Relaxed surfaces of USCrO9 (P-1)

Miller indices refer to the conventional cell with roughly a = 6.6 Å, b = 6.9 Å, c = 8.1 Å, alpha = 88.1°, beta = 78.3°, gamma = 75.8°. A slab's termination, or an adsorbate's site, needn't be the most stable one. Unless it was free, the lattice is the bulk crystal's, which may come from another functional.

A (110) slab (8 Cr, 72 O, 8 S and 8 U atoms), relaxed in r2SCAN+rVV10 with the first 38 atoms held:
96
Lattice="7.9793 0 0 1.033 8.339 0 0 0 36.8716" pbc="T T F"
O 5.1 1.54 14.92
O 0.757 5.741 14.933
O 6.603 3.779 14.988
O 1.115 8.136 14.952
Cr 5.102 3.156 15.056
O 1.552 2.882 15.179
U 4.966 7.853 15.329
U 0.583 3.781 16.335
O 2.964 0.413 16.484
Cr 7.393 0.139 16.607
O 7.395 1.755 16.744
O 4.434 3.498 16.712
O 4.792 5.892 16.731
O 6.925 7.855 16.676
O 2.555 5.013 16.99
S 3.966 4.844 17.314
O 7.622 4.687 17.512
O 1.35 7.802 17.683
O 1.667 2.581 18.126
O 4.165 4.708 18.746
O 5.515 7.826 19.189
O 6.19 2.602 19.36
S 1.866 2.445 19.558
O 3.277 2.276 19.881
O 1.04 1.397 20.141
O 6.416 5.534 20.128
O 1.398 3.792 20.16
O 7.919 7.773 20.196
Cr 6.418 7.15 20.264
O 2.868 6.876 20.387
U 5.249 3.508 20.537
U 1.899 7.776 21.542
O 4.28 4.408 21.692
Cr 0.73 4.133 21.815
O 5.075 1.548 21.939
O 7.209 3.511 21.884
O 5.75 7.492 21.92
O 0.733 5.75 21.952
O 7.956 2.938 7.64
O 2.9 0.07 8.825
S 8.204 2.852 9.03
O 4.561 3.013 9.032
O 1.659 2.929 9.397
O 4.515 5.936 9.524
O 7.565 1.72 9.718
O 7.576 4.144 9.686
O 6.334 7.968 9.699
Cr 4.773 7.531 9.793
O 1.32 7.173 9.95
U 3.627 3.873 10.242
U 8.306 8.115 11.058
Cr 7.071 4.49 11.362
O 2.675 4.773 11.411
O 3.497 1.896 11.545
O 5.529 3.956 11.528
O 7.137 6.103 11.522
O 4.215 7.84 11.494
O 1.273 0.989 11.741
S 2.671 0.831 12.102
O 6.305 0.699 12.198
O 8.001 3.761 12.377
O 1.368 6.94 12.914
O 2.846 0.693 13.534
O 4.192 3.834 13.989
O 5.909 6.953 14.15
S 1.579 6.791 14.343
O 2.992 6.62 14.661
O 2.841 0.669 22.211
S 4.253 0.498 22.529
O 7.902 0.336 22.721
O 1.64 3.455 22.882
O 2.986 6.597 23.337
O 4.464 0.349 23.957
O 5.81 3.528 24.495
O 7.507 6.591 24.674
S 3.161 6.458 24.77
O 4.559 6.3 25.131
O 8.282 3.333 25.344
O 2.335 5.393 25.327
O 6.674 1.186 25.35
O 2.65 7.789 25.378
O 3.157 2.517 25.461
Cr 6.741 2.799 25.51
U 6.538 7.514 25.814
U 2.205 3.416 26.63
O 4.512 0.117 26.922
Cr 2.093 8.098 27.078
O 6.235 3.145 27.185
O 6.246 5.57 27.153
O 8.51 7.66 27.173
O 1.317 1.353 27.347
O 4.173 4.36 27.474
O 1.271 4.276 27.84
S 5.608 4.437 27.841
O 2.933 7.219 28.046
O 5.856 4.351 29.232
